Relaxed point defects in ZnAlAsSe (Pmn21)

Each is one defect in a periodic cell, named by the atoms that it adds and removes. Nearby atoms may have rearranged, and its site needn't be the most stable one. Unless it was free, the lattice is the bulk crystal's, which may come from another functional.

Zn in place of one As atom (Al12As11Se12Zn13, charge +1), relaxed in r2SCAN:
48
Lattice="0 8.0082 -5.6771 0 8.0082 5.6771 12.0259 0 0" pbc="T T T"
Se 2.057 8.83 -4.299
Se 6.032 8.984 -4.208
Se 10.087 9.221 -4.025
Zn 1.97 6.732 -2.972
Al 6.055 11.035 -2.898
Zn 5.933 6.916 -2.8
Zn 9.971 7.066 -2.786
Al 2.182 10.689 -2.805
Al 9.929 11.375 -2.723
As 3.977 2.987 -1.489
As 8.035 3.019 -1.477
As 12.018 3.009 -1.481
Se 0.032 6.911 -1.416
Se 3.898 6.902 -1.356
Se 7.959 7.072 -1.359
As 4.135 10.898 -1.436
Zn 0.136 11.072 -1.43
As 7.963 11.104 -1.396
Zn 4.065 1.036 -0.072
Al 7.994 5.005 -0.058
Zn 0.318 8.897 -0.089
Al 3.959 12.906 -0.064
Al 11.689 13.164 -0.102
Al 0.007 4.914 0.021
Al 3.96 4.885 0.046
Zn 4.108 8.977 0.013
Zn 8.051 9.139 0.002
Al 7.903 13.086 0.013
Zn 8.071 1.156 0.065
Zn 11.999 1.164 0.062
As 1.835 12.826 1.158
As 10 5.157 1.344
Se 10.188 9.169 1.286
As 6.013 4.999 1.362
As 5.906 13.026 1.398
As 9.869 13.144 1.447
As 1.941 4.805 1.522
Se 2.119 8.883 1.512
Se 6.083 8.987 1.5
Zn 10.034 7.118 2.746
Zn 6.064 6.905 2.846
Al 1.974 10.98 2.78
Al 6.008 11.046 2.826
Al 10.033 11.111 2.793
Zn 2.018 6.791 2.897
Se 4.045 6.944 4.294
Se 8.065 7.102 4.314
Se 11.982 7.148 4.277

Zn in place of one As atom (Al12As11Se12Zn13, charge +3), relaxed in r2SCAN:
48
Lattice="0 8.0082 -5.6771 0 8.0082 5.6771 12.0259 0 0" pbc="T T T"
Se 1.989 8.979 -4.222
Se 6.015 8.986 -4.201
Se 10.032 8.972 -4.223
Al 2.355 11.041 -3.107
Al 9.673 11.033 -3.107
Zn 6.014 6.905 -2.855
Al 6.011 11.024 -2.882
Zn 2.059 6.917 -2.818
Zn 9.958 6.912 -2.817
As 0.002 3.016 -1.499
As 4.017 3.005 -1.471
As 8.011 3.002 -1.475
Se 4.023 6.992 -1.375
Se 8.001 6.989 -1.37
Se 12.022 6.994 -1.414
As 4.028 10.995 -1.415
As 7.997 10.996 -1.42
Zn 11.996 11.025 -1.351
Al 0.001 4.942 -0.051
Al 4.053 13.023 -0.054
Al 7.976 13.021 -0.055
Zn 4.054 1.092 -0.021
Zn 7.976 1.092 -0.024
Zn 12.024 1.15 -0.019
Al 4.039 4.961 -0.032
Al 7.989 4.956 -0.031
Zn 4.058 9.026 -0.018
Zn 7.975 9.03 -0.021
Zn 0.003 8.641 0.324
Al 0.002 13.415 0.282
As 6.015 4.993 1.387
As 10.047 5.049 1.365
As 1.984 5.06 1.363
As 2.067 12.99 1.367
As 6.015 13.007 1.365
As 9.962 12.986 1.367
Se 2.053 9.019 1.465
Se 6.017 8.99 1.464
Se 9.978 9.014 1.465
Zn 6.022 6.922 2.816
Al 2.016 11.044 2.845
Al 6.014 11.037 2.801
Al 10.014 11.04 2.844
Zn 2.067 6.941 2.87
Zn 9.972 6.934 2.868
Se 4.035 7.035 4.3
Se 8.005 7.034 4.3
Se 0.007 7.068 4.271

Zn in place of one As atom (Al12As11Se12Zn13, charge +5), relaxed in r2SCAN:
48
Lattice="0 8.0082 -5.6771 0 8.0082 5.6771 12.0259 0 0" pbc="T T T"
Se 2.013 9.03 -4.197
Se 9.993 9.021 -4.199
Se 6.008 9.02 -4.127
Al 9.473 11.148 -3.168
Al 2.548 11.154 -3.165
Zn 12.014 8.698 -3.01
Zn 6.022 6.906 -2.845
Al 6.01 11.083 -2.809
Zn 2.21 6.793 -2.748
Zn 9.833 6.777 -2.729
As 4.018 3.074 -1.45
As 8.007 3.068 -1.45
As 12.024 3.062 -1.532
As 4.035 11.027 -1.359
As 7.988 11.027 -1.362
Se 0.009 7.026 -1.313
Se 4.089 7.049 -1.322
Se 7.948 7.046 -1.315
Zn 4.297 1.112 -0.161
Zn 7.723 1.11 -0.157
Zn 12.012 1.133 -0.189
Al 4.064 5.018 -0.009
Al 7.962 5.01 -0.006
Zn 4.072 9.068 0.03
Zn 7.951 9.07 0.03
Al 4.067 13.063 -0.025
Al 7.96 13.062 -0.025
Al 0.001 4.814 0.076
Al 0.001 13.444 0.337
Zn -0.001 8.616 0.529
As 6.013 5.015 1.423
As 2.009 5.137 1.372
As 10.02 5.132 1.374
As 2.069 12.995 1.371
As 6.013 13.036 1.386
As 9.96 12.992 1.371
Se 2.086 9.038 1.514
Se 6.012 9.039 1.506
Se 9.937 9.033 1.514
Zn 6.013 6.958 2.801
Al 6.013 11.086 2.818
Zn 2.093 6.992 2.914
Zn 9.933 6.989 2.913
Al 2.038 11.064 2.856
Al 9.987 11.059 2.854
Se 0 7.027 4.268
Se 4.052 7.048 4.314
Se 7.973 7.048 4.313

Zn in place of one As atom (Al12As11Se12Zn13, charge -1), loosely relaxed in r2SCAN:
48
Lattice="0 8.0082 -5.6771 0 8.0082 5.6771 12.0259 0 0" pbc="T T T"
Se 2.087 8.962 -4.251
Se 6.058 8.98 -4.235
Se 10.089 9.099 -4.053
Zn 1.967 6.817 -2.965
Zn 10.026 6.924 -2.865
Al 2.198 11.016 -2.86
Al 6.104 11.024 -2.901
Zn 6.037 6.914 -2.82
Al 10.15 11.112 -2.387
As 3.969 2.984 -1.52
As 8.03 2.989 -1.473
As 12.022 2.97 -1.482
As 4.176 10.973 -1.483
Se 0.003 6.839 -1.408
Se 3.983 6.985 -1.441
Zn 0.352 10.948 -1.428
As 7.977 11.007 -1.383
Se 8.043 6.973 -1.333
Zn 11.721 9.004 -0.289
Al 11.779 13.031 -0.325
Zn 4.038 1.046 -0.065
Al 4.03 4.964 -0.079
Al 3.955 12.929 -0.053
Al 0.026 4.882 0.019
Al 8.098 4.921 0.026
Zn 3.934 9.058 -0.033
Zn 7.937 9.059 0.035
Al 7.937 12.98 0.032
Zn 0.008 1.133 0.081
Zn 8.125 1.106 0.057
As 1.84 12.905 1.186
As 2.075 4.975 1.344
As 6.045 4.982 1.337
Se 1.885 8.976 1.349
As 5.934 13.008 1.399
As 9.971 13.019 1.353
As 10.088 4.9 1.494
Se 5.939 8.958 1.488
Se 9.937 8.969 1.476
Al 1.953 10.994 2.726
Zn 1.98 6.928 2.769
Zn 6.034 6.874 2.849
Zn 10.005 6.909 2.825
Al 5.998 11.019 2.82
Al 10.024 11.037 2.79
Se 4.002 6.966 4.268
Se 12.007 7.158 4.27
Se 8.02 7.01 4.351

Zn in place of one As atom (Al12As11Se12Zn13, charge -3), relaxed in r2SCAN:
48
Lattice="0 8.0082 -5.6771 0 8.0082 5.6771 12.0259 0 0" pbc="T T T"
Se 2.046 8.987 -4.261
Se 9.976 8.991 -4.262
Se 6.014 9.026 -4.237
Zn 6.017 6.95 -2.872
Zn 1.984 6.952 -2.822
Zn 10.054 6.951 -2.828
Al 1.868 11.042 -2.807
Al 10.158 11.044 -2.812
Al 6.015 11.056 -2.815
As 0.001 2.995 -1.462
As 4.016 3.017 -1.465
As 8.012 3.02 -1.465
As 3.994 11.017 -1.508
As 8.034 11.027 -1.506
Zn 12.024 10.965 -1.493
Se 4.038 7.058 -1.37
Se 7.998 7.059 -1.372
Se 0.005 7.033 -1.331
Al 0.004 4.985 -0.051
Al 0.008 12.802 -0.111
Zn -0.001 1.066 -0.004
Zn 3.993 1.057 -0.039
Zn 8.031 1.057 -0.042
Al 4.003 5.005 -0.037
Al 8.026 5.007 -0.038
Zn 3.966 9.149 0.014
Zn 8.057 9.153 0.012
Zn 12.01 9.279 0.023
Al 3.981 12.931 -0.002
Al 8.053 12.935 0.001
As 2.025 4.988 1.333
As 6.015 4.994 1.349
As 10.005 4.99 1.326
As 1.994 13.041 1.407
As 6.016 13.007 1.369
As 10.043 13.04 1.402
Se 6.011 9.012 1.477
Se 2.045 8.96 1.562
Se 9.973 8.958 1.569
Zn 6.013 6.896 2.824
Al 2.004 11.052 2.811
Al 6.014 11.052 2.826
Al 10.025 11.054 2.811
Zn 10.055 6.85 2.861
Zn 1.97 6.856 2.86
Se -0.001 7.01 4.344
Se 4.027 6.96 4.307
Se 8.001 6.958 4.306

Zn in place of one As atom (Al12As11Se12Zn13, charge +2, atomic moments summing to 0.4 μB), relaxed in r2SCAN:
48
Lattice="0 8.0082 -5.6771 0 8.0082 5.6771 12.0259 0 0" pbc="T T T"
Se 2.06 8.907 -4.303
Se 6.036 8.986 -4.194
Se 10.055 9.021 -4.19
Al 2.197 10.927 -3.05
Al 9.744 11.085 -3.038
Zn 2.047 6.892 -2.861
Al 6.016 11.032 -2.876
Zn 5.99 6.901 -2.848
Zn 9.948 6.973 -2.773
Zn 0.171 11.296 -1.554
As 0.001 3.007 -1.484
As 4.013 2.999 -1.474
As 8.01 3.008 -1.462
As 4.024 10.982 -1.461
Se 0.006 7.008 -1.404
Se 3.999 6.985 -1.372
As 8.002 11.027 -1.413
Se 7.975 7.023 -1.344
Zn 4.095 1.058 -0.056
Al 3.996 12.976 -0.052
Zn 0.027 1.114 -0.016
Zn 8.001 1.098 -0.003
Al 0.034 4.947 -0.043
Al 4.036 4.951 -0.025
Al 7.998 4.97 -0.028
Zn 4.063 9.052 -0.033
Zn 7.976 9.072 0.001
Al 7.967 13.031 -0.012
Al 11.906 13.19 0.138
Zn 0.023 8.615 0.363
As 1.983 12.972 1.334
As 2.01 5.001 1.372
As 6.025 4.994 1.381
As 10.059 5.072 1.358
As 5.972 13.006 1.362
As 9.916 13.067 1.444
Se 2.072 8.99 1.49
Se 6.014 8.997 1.48
Se 9.988 9.048 1.473
Zn 6.035 6.911 2.823
Al 2.008 11.047 2.831
Al 6.008 11.05 2.81
Zn 2.042 6.884 2.881
Zn 9.99 6.956 2.871
Al 10.011 11.084 2.852
Se 4.043 6.992 4.287
Se 8.014 7.038 4.315
Se 12.014 7.052 4.288

Zn in place of one As atom (Al12As11Se12Zn13, charge +4, atomic moments summing to 0.5 μB), relaxed in r2SCAN:
48
Lattice="0 8.0082 -5.6771 0 8.0082 5.6771 12.0259 0 0" pbc="T T T"
Se 1.977 8.979 -4.211
Se 6.011 8.991 -4.156
Se 10.03 8.973 -4.209
Al 2.349 11.086 -3.079
Al 9.677 11.084 -3.075
Al 6.011 11.052 -2.858
Zn 2.138 6.844 -2.795
Zn 9.88 6.838 -2.798
Zn 6.014 6.891 -2.832
Zn 12.019 9.418 -2.624
As 4.015 3.041 -1.458
As 8.01 3.039 -1.457
As -0.001 3.055 -1.502
Se 12.021 7.059 -1.421
As 4.025 11.01 -1.401
As 7.997 11.006 -1.406
Se 4.046 7.025 -1.337
Se 7.979 7.02 -1.334
Zn 4.187 1.103 -0.095
Zn 7.837 1.101 -0.094
Zn 12.009 1.126 -0.117
Al 0.004 4.919 0.012
Al 4.053 4.986 -0.012
Al 7.979 4.982 -0.007
Zn 4.062 9.064 0.014
Zn 7.97 9.063 0.011
Al 4.057 13.028 -0.037
Al 7.968 13.023 -0.04
Al -0.001 13.451 0.33
Zn 0 8.629 0.436
As 6.015 5.01 1.41
As 1.998 5.088 1.37
As 10.036 5.083 1.371
As 2.065 12.983 1.367
As 6.014 13.015 1.378
As 9.959 12.977 1.365
Se 2.067 9.021 1.501
Se 6.016 9.014 1.487
Se 9.96 9.018 1.503
Zn 6.018 6.946 2.817
Al 6.014 11.057 2.813
Zn 2.083 6.956 2.887
Zn 9.948 6.951 2.886
Al 10.003 11.049 2.853
Al 2.021 11.051 2.854
Se 0.001 7.042 4.265
Se 4.039 7.035 4.317
Se 7.993 7.034 4.317

Zn in place of one As atom (Al12As11Se12Zn13, charge -2, atomic moments summing to 0.5 μB), relaxed in r2SCAN:
48
Lattice="0 8.0082 -5.6771 0 8.0082 5.6771 12.0259 0 0" pbc="T T T"
Se 2.052 8.914 -4.325
Se 6.02 9.018 -4.217
Se 10.013 9.056 -4.207
Zn 1.97 6.897 -2.862
Zn 5.986 6.932 -2.871
Al 1.896 10.905 -2.902
Al 10.15 11.195 -2.853
Zn 10.054 7.007 -2.789
Al 6.021 11.055 -2.823
As 4.021 3.017 -1.461
As 8.001 3.009 -1.45
As 12.023 3.005 -1.464
Zn 0.026 10.954 -1.506
As 3.982 10.981 -1.521
As 8.053 11.056 -1.505
Se 4.001 7.021 -1.38
Se 7.975 7.07 -1.383
Se 0.031 7.089 -1.326
Zn 4.04 1.053 -0.056
Al 0.012 5.011 -0.06
Al 8.002 5.016 -0.057
Zn 12.003 1.049 -0.034
Zn 8.047 1.075 0.011
Al 4.003 4.989 -0.02
Zn 3.998 9.109 -0.001
Zn 8.06 9.161 -0.003
Al 11.886 12.774 -0.023
Al 3.955 12.912 -0.028
Al 8.009 12.97 0
Zn 0.163 9.323 0.12
As 2.011 4.94 1.349
As 9.998 5.078 1.287
As 6.017 4.999 1.358
As 1.95 12.979 1.363
As 5.974 12.998 1.36
Se 6.033 9.007 1.469
Se 10.025 9.017 1.512
As 9.962 13.076 1.46
Se 2.109 8.916 1.609
Zn 6.037 6.903 2.827
Zn 10.047 6.926 2.841
Al 2.011 11.031 2.825
Al 6.013 11.047 2.82
Al 10.007 11.062 2.832
Zn 1.971 6.791 2.896
Se 4.037 6.949 4.302
Se 8.02 7 4.316
Se 11.997 6.949 4.351

Zn in place of one Al atom (Al11As12Se12Zn13, charge -1), relaxed in r2SCAN:
48
Lattice="0 8.0082 -5.6771 0 8.0082 5.6771 12.0259 0 0" pbc="T T T"
Se 2.01 9.014 -4.204
Se 6.013 9.009 -4.195
Se 10.015 9.016 -4.206
Al 2.008 11.072 -2.863
Al 10.018 11.073 -2.862
Zn 1.97 6.931 -2.828
Zn 6.011 6.913 -2.832
Zn 10.056 6.939 -2.824
Al 6.011 11.05 -2.839
As 4.003 3.013 -1.468
As 8.023 3.016 -1.467
As 12.025 3.002 -1.476
As 0 11.02 -1.462
As 8.018 11.006 -1.451
Se 0.002 7.027 -1.385
Se 4.009 7.002 -1.365
Se 8.014 7.006 -1.367
As 4.005 11.004 -1.449
Zn 0.002 1.108 -0.016
Zn 4.004 1.099 0.001
Zn 8.021 1.1 0.001
Zn 0 4.941 -0.014
Al 3.988 4.968 0.011
Al 8.039 4.971 0.01
Zn 3.999 9.076 0.009
Zn 8.019 9.08 0.008
Zn 12.022 9.069 -0.038
Al 0 12.983 -0.021
Al 4.002 12.977 -0.009
Al 8.026 12.977 -0.008
As 1.999 5.002 1.372
As 6.014 4.993 1.37
As 10.026 5.002 1.372
As 2.001 13.01 1.382
As 6.013 13.004 1.375
As 10.025 13.017 1.384
Se 1.999 8.991 1.466
Se 6.01 8.995 1.484
Se 10.02 8.994 1.466
Zn 2.009 6.894 2.832
Zn 6.013 6.902 2.844
Zn 10.013 6.896 2.831
Al 1.979 11.028 2.824
Al 6.013 11.042 2.833
Al 10.045 11.032 2.823
Se -0.001 7.014 4.315
Se 4.015 7.013 4.324
Se 8.011 7.013 4.325

Al in place of one Se atom (Al13As12Se11Zn12, charge +1), loosely relaxed in r2SCAN:
48
Lattice="0 8.0082 -5.6771 0 8.0082 5.6771 12.0259 0 0" pbc="T T T"
Se 1.908 8.934 -4.309
Se 5.998 9.016 -4.189
Se 9.963 9.058 -4.199
Zn 2.008 6.91 -2.865
Zn 10.045 6.953 -2.872
Al 1.998 10.916 -2.885
Zn 6.022 6.933 -2.816
Al 5.996 11.05 -2.845
Al 10.017 11.04 -2.8
As 8.06 3.081 -1.454
As 12.017 3.13 -1.489
As 0.021 10.798 -1.488
As 3.987 10.968 -1.466
As 7.997 11.048 -1.46
As 4.046 2.991 -1.441
Se 0.011 6.994 -1.378
Se 3.997 7.008 -1.364
Se 8.053 7.033 -1.365
Zn 11.806 1.165 -0.176
Al 0.168 12.712 -0.08
Zn 7.985 1.168 0.017
Al -0.001 5.023 -0.006
Al 4.034 4.969 -0.024
Al 8.029 5.027 0.025
Zn 0.026 8.973 0.049
Zn 4.005 9.067 0.026
Zn 7.985 9.121 -0.025
Al 4.051 12.92 0
Al 8.04 13 -0.014
Zn 3.981 1.108 0.055
As 10.112 13.092 1.265
As 2.004 4.904 1.366
As 6.012 5.026 1.397
As 2.076 12.955 1.402
As 6.05 13.025 1.391
As 10.066 5.046 1.462
Se 6.014 9.021 1.49
Se 10.009 9.101 1.453
Se 1.988 8.951 1.564
Zn 2.313 6.806 2.724
Zn 9.696 7.071 2.697
Zn 5.98 6.946 2.843
Al 6.043 11.071 2.843
Al 10.039 11.164 2.793
Al 2.036 11.032 2.883
Se 4.029 6.998 4.39
Se 7.956 7.07 4.355
Al 11.946 6.947 4.464

Al in place of one Se atom (Al13As12Se11Zn12, charge +3), relaxed in r2SCAN:
48
Lattice="0 8.0082 -5.6771 0 8.0082 5.6771 12.0259 0 0" pbc="T T T"
Se 2.028 8.977 -4.195
Se 6.013 9.024 -4.183
Se 9.997 8.974 -4.193
Zn 2.03 6.916 -2.791
Zn 9.996 6.912 -2.79
Zn 6.015 6.955 -2.812
Al 2.08 10.96 -2.811
Al 9.939 10.956 -2.805
Al 6.01 11.052 -2.848
As 0.003 3.026 -1.501
As 12.021 10.984 -1.478
As 4.007 3.066 -1.429
As 8.024 3.059 -1.423
Se 0 7.053 -1.372
As 4.037 11.035 -1.424
As 7.979 11.033 -1.422
Se 4.009 7.063 -1.329
Se 8.02 7.061 -1.324
Al 0.003 5.007 -0.111
Zn 7.984 1.145 0.02
Zn 4.043 1.159 0.022
Al 4.092 5.038 -0.02
Al 7.94 5.035 -0.019
Zn 4.052 9.125 0.036
Zn 7.976 9.124 0.042
Al 4.039 13.002 -0.001
Al 7.992 13.003 -0.004
Zn 0.009 9.021 0.082
Al 0.003 12.892 0.104
Zn -0.001 1.484 0.289
As 1.964 4.963 1.4
As 10.069 4.96 1.407
As 2.032 13.054 1.375
As 6.016 13.058 1.402
As 10 13.052 1.373
As 6.015 5.06 1.451
Se 6.013 9.049 1.533
Se 2.006 9.05 1.489
Se 10.03 9.054 1.485
Zn 2.302 6.997 2.714
Zn 9.722 7.003 2.705
Al 2.039 11.096 2.843
Al 9.991 11.096 2.846
Zn 5.999 6.993 2.884
Al 6.015 11.106 2.851
Al 0.004 5.477 3.14
Se 4.014 7.062 4.375
Se 8.002 7.058 4.359

Al in place of one Se atom (Al13As12Se11Zn12, charge +5), relaxed in r2SCAN:
48
Lattice="0 8.0082 -5.6771 0 8.0082 5.6771 12.0259 0 0" pbc="T T T"
Se 2.04 9.01 -4.085
Se 6.015 9.007 -4.128
Se 9.991 8.996 -4.091
Zn 6.018 6.944 -2.806
Al 6.015 11.036 -2.802
Al 9.965 11.034 -2.753
Zn 2.112 6.944 -2.723
Zn 9.926 6.931 -2.723
Al 2.063 11.05 -2.749
As 0.009 2.736 -1.527
As 12.025 11.183 -1.495
As 4.017 3.006 -1.359
As 8.007 2.994 -1.371
As 4.031 11.041 -1.389
As 8.001 11.028 -1.385
Se 0.002 6.964 -1.273
Se 7.981 7.036 -1.304
Se 4.055 7.054 -1.299
Al 0.009 4.707 -0.223
Zn 0.034 9.293 -0.119
Al 4.089 5.031 -0.009
Al 7.938 5.014 -0.015
Zn 4.12 9.102 0.021
Zn 7.909 9.081 0.01
Zn 4.043 1.131 0.113
Zn 7.985 1.132 0.113
Al 7.978 12.947 0.072
Al 4.049 12.964 0.063
Zn 0.004 1.376 0.418
Al 0.002 12.656 0.38
Al 11.979 6.923 1.284
As 1.918 5.009 1.366
As 10.098 4.984 1.351
As 6.016 5.026 1.479
Se 10.105 8.922 1.485
Se 1.959 8.977 1.468
As 2.056 13.044 1.488
As 6.012 13.024 1.468
As 9.974 13.024 1.493
Se 6.021 9.008 1.581
Zn 2.518 6.94 2.681
Zn 9.45 6.889 2.684
Zn 6.006 6.936 2.93
Al 2.079 11.045 2.905
Al 9.962 11.026 2.91
Al 6.01 11.068 2.897
Se 4.034 7.036 4.447
Se 7.969 7.023 4.464

Al in place of one Se atom (Al13As12Se11Zn12, charge -1), relaxed in r2SCAN:
48
Lattice="0 8.0082 -5.6771 0 8.0082 5.6771 12.0259 0 0" pbc="T T T"
Se 1.967 9.012 -4.255
Se 5.994 9.017 -4.176
Se 10.028 9.006 -4.246
Zn 1.978 6.914 -2.903
Zn 10.052 6.905 -2.893
Al 1.998 11.028 -2.886
Al 10.03 11.019 -2.878
Zn 6.014 6.911 -2.828
Al 6.015 11.057 -2.843
As 3.993 3.006 -1.472
As 12.023 3.178 -1.492
As 0.002 10.83 -1.498
As 4.001 11.025 -1.479
As 8.027 11.02 -1.468
As 8.029 3.01 -1.446
Se 0.004 7.02 -1.376
Se 3.984 7.013 -1.388
Se 8.048 7.012 -1.38
Zn 11.988 1.169 -0.229
Al 11.982 12.845 -0.201
Zn 3.983 1.096 0.014
Zn 8.001 1.102 0.038
Al 0.011 5.047 0.032
Al 3.993 4.971 -0.028
Al 8.061 4.982 -0.004
Zn 3.984 9.109 -0.013
Zn 8.061 9.1 0.002
Al 4.009 12.979 -0.01
Al 7.99 12.97 0.006
Zn 0.006 9.019 0.074
As 6.022 4.989 1.34
As 1.959 13.007 1.297
As 10.027 12.982 1.327
As 2.03 5.051 1.414
As 10.034 5.058 1.444
As 5.996 12.98 1.409
Se 2.034 8.988 1.506
Se 6.021 9.004 1.45
Se 10.015 8.96 1.539
Zn 6.029 6.909 2.776
Al 1.996 11.073 2.791
Al 10.017 11.056 2.813
Al 6.016 11.023 2.85
Zn 2.129 6.898 3.059
Zn 9.932 6.892 3.13
Al 0.065 7.053 4.286
Se 4.17 7.016 4.358
Se 7.878 7.021 4.382

Al in place of one Se atom (Al13As12Se11Zn12, charge -3), relaxed in r2SCAN:
48
Lattice="0 8.0082 -5.6771 0 8.0082 5.6771 12.0259 0 0" pbc="T T T"
Se 6.015 9.003 -4.171
Se 2.053 9.049 -4.114
Se 9.985 9.051 -4.126
Zn 1.982 6.904 -2.859
Zn 10.049 6.909 -2.866
Al 6.014 11.087 -2.873
Zn 6.015 6.906 -2.814
Al 1.998 11.106 -2.84
Al 10.032 11.104 -2.846
As 4.025 2.941 -1.477
As 7.996 2.946 -1.474
As 4.029 11.09 -1.473
As 8.001 11.095 -1.475
As 12.022 2.987 -1.44
Se 0.001 7.029 -1.359
Se 4.01 7.004 -1.365
Se 8.023 7.012 -1.368
As 0.002 11.02 -1.449
Al 3.998 4.922 -0.056
Al 8.027 4.93 -0.058
Al 12.022 4.956 -0.063
Al 0.005 13.07 -0.059
Zn 0.019 0.986 0.031
Zn 3.987 1.043 0.025
Zn 8.042 1.047 0.027
Zn 3.992 9.149 -0.046
Zn 12.024 9.117 -0.01
Zn 8.034 9.154 -0.045
Al 3.993 13.017 0.024
Al 8.037 13.027 0.019
As 2.026 5 1.311
As 6.012 5.015 1.328
As 9.996 5.009 1.316
Se 2.046 9.005 1.406
Se 6.012 8.973 1.428
Se 9.977 9.011 1.408
As 2.008 12.953 1.426
As 6.016 12.998 1.399
As 10.022 12.956 1.422
Al 1.991 10.988 2.832
Al 6.012 10.992 2.8
Al 10.027 10.992 2.833
Zn 1.833 6.877 2.894
Zn 6.007 6.89 2.889
Zn 10.187 6.884 2.9
Se 4.03 6.998 4.314
Se 7.99 7.014 4.308
Al 0 7.118 4.33

Al in place of one Se atom (Al13As12Se11Zn12, charge +2, atomic moments summing to 0.4 μB), relaxed in r2SCAN:
48
Lattice="0 8.0082 -5.6771 0 8.0082 5.6771 12.0259 0 0" pbc="T T T"
Se 2.032 8.969 -4.19
Se 6.008 9.013 -4.18
Se 10 8.967 -4.187
Al 6.011 11.063 -2.864
Zn 2.014 6.892 -2.805
Zn 6.016 6.938 -2.804
Zn 10.035 6.894 -2.794
Al 2.042 10.968 -2.793
Al 9.993 10.959 -2.777
As 0.004 3.001 -1.496
As 0.007 10.881 -1.453
As 8.023 3.048 -1.405
As 4.013 3.052 -1.421
As 4.041 11.04 -1.447
As 7.983 11.034 -1.447
Se 0.013 6.994 -1.345
Se 4.005 7.036 -1.336
Se 8.036 7.036 -1.335
Al 0.022 4.964 -0.054
Zn 4.034 1.123 0.01
Zn 7.986 1.125 0.031
Al 4.05 5.022 0.013
Al 7.997 5.028 0.017
Zn 4.091 9.124 -0.008
Zn 7.953 9.122 0
Al 12.004 12.84 0.018
Al 4.011 12.992 -0.001
Al 8.006 12.983 0.005
Zn 0.028 9.004 0.058
Zn 0.005 1.441 0.275
As 1.974 4.96 1.436
As 6.023 5.055 1.425
Se 2.06 9.088 1.435
Se 10.002 9.086 1.434
As 1.997 13.029 1.364
As 10.01 13.022 1.384
As 6.009 13.052 1.391
As 10.092 4.964 1.456
Se 6.021 9.042 1.534
Zn 9.672 7.065 2.642
Zn 2.237 7.067 2.686
Al 2.045 11.09 2.84
Zn 5.99 6.969 2.879
Al 6.018 11.107 2.858
Al 9.986 11.084 2.854
Al 12.008 6.009 3.339
Se 3.993 7.045 4.347
Se 7.997 7.046 4.358

Al in place of one Se atom (Al13As12Se11Zn12, charge +4, atomic moments summing to 0.4 μB), relaxed in r2SCAN:
48
Lattice="0 8.0082 -5.6771 0 8.0082 5.6771 12.0259 0 0" pbc="T T T"
Se 2.029 8.983 -4.203
Se 6.013 9.025 -4.182
Se 9.993 8.981 -4.2
Al 6.01 11.051 -2.856
Zn 2.031 6.938 -2.785
Zn 9.998 6.936 -2.782
Zn 6.015 6.965 -2.812
Al 2.126 10.945 -2.814
Al 9.895 10.944 -2.812
As 0.001 3.031 -1.503
As 12.022 10.98 -1.49
As 4.018 3.062 -1.413
As 8.01 3.064 -1.413
Se 0.002 7.085 -1.374
As 4.052 11.04 -1.415
As 7.966 11.038 -1.416
Se 4.008 7.076 -1.331
Se 8.021 7.076 -1.33
Al 0.002 5.026 -0.141
Zn 4.05 1.155 0.027
Zn 7.975 1.156 0.027
Al 4.138 5.051 -0.049
Al 7.891 5.052 -0.049
Zn 4.065 9.129 0.039
Zn 7.958 9.129 0.039
Al 4.051 13.009 -0.005
Al 7.979 13.008 -0.007
Zn 0.008 8.988 0.143
Al 0 12.74 0.243
Zn 12.023 1.515 0.303
As 1.967 4.975 1.396
As 10.062 4.974 1.398
As 2.054 13.068 1.391
As 6.015 13.069 1.409
As 9.973 13.066 1.393
As 6.015 5.075 1.469
Se 2.021 9.078 1.489
Se 6.013 9.052 1.539
Se 10.011 9.076 1.483
Zn 2.375 7.018 2.667
Zn 9.651 7.021 2.668
Al 6.014 11.112 2.842
Zn 6.016 7.009 2.899
Al 2.053 11.108 2.866
Al 9.976 11.104 2.864
Al 0.001 5.213 2.98
Se 4.022 7.068 4.374
Se 8.007 7.068 4.375

Al in place of one Se atom (Al13As12Se11Zn12, charge -2, atomic moments summing to 0.4 μB), relaxed in r2SCAN:
48
Lattice="0 8.0082 -5.6771 0 8.0082 5.6771 12.0259 0 0" pbc="T T T"
Se 2.003 9.036 -4.191
Se 6.006 9.012 -4.179
Se 10.005 9.032 -4.182
Zn 1.976 6.914 -2.89
Zn 10.054 6.909 -2.882
Al 2.001 11.064 -2.862
Al 6.015 11.069 -2.855
Al 10.028 11.062 -2.86
Zn 6.014 6.914 -2.821
As 4.008 2.971 -1.477
As 8.015 2.974 -1.466
As 12.024 3.104 -1.465
As 0.002 10.927 -1.472
As 4.015 11.052 -1.47
As 8.014 11.053 -1.465
Se 0.004 7.033 -1.367
Se 3.992 7.006 -1.381
Se 8.037 7.009 -1.378
Al 12.009 12.969 -0.154
Zn 12.002 1.105 -0.108
Zn 3.98 1.065 0.018
Zn 8.027 1.071 0.029
Al 3.996 4.944 -0.045
Al 0.005 5.016 -0.007
Al 8.039 4.952 -0.037
Zn 0 9.07 0.041
Zn 3.977 9.119 -0.023
Zn 8.051 9.118 -0.017
Al 4.004 12.995 0.01
Al 8.014 12.998 0.014
As 6.017 5 1.335
As 2.033 5.025 1.363
As 10.006 5.028 1.372
Se 6.013 8.989 1.439
As 1.981 12.983 1.354
As 6.008 12.992 1.407
As 10.032 12.975 1.366
Se 2.036 8.986 1.471
Se 9.996 8.979 1.482
Zn 6.024 6.901 2.825
Al 1.993 11.035 2.808
Al 6.014 11.008 2.825
Al 10.027 11.028 2.817
Zn 10.038 6.849 3.034
Zn 2.011 6.857 3.008
Se 4.113 7.003 4.336
Se 7.934 7.014 4.343
Al 0.028 7.116 4.301
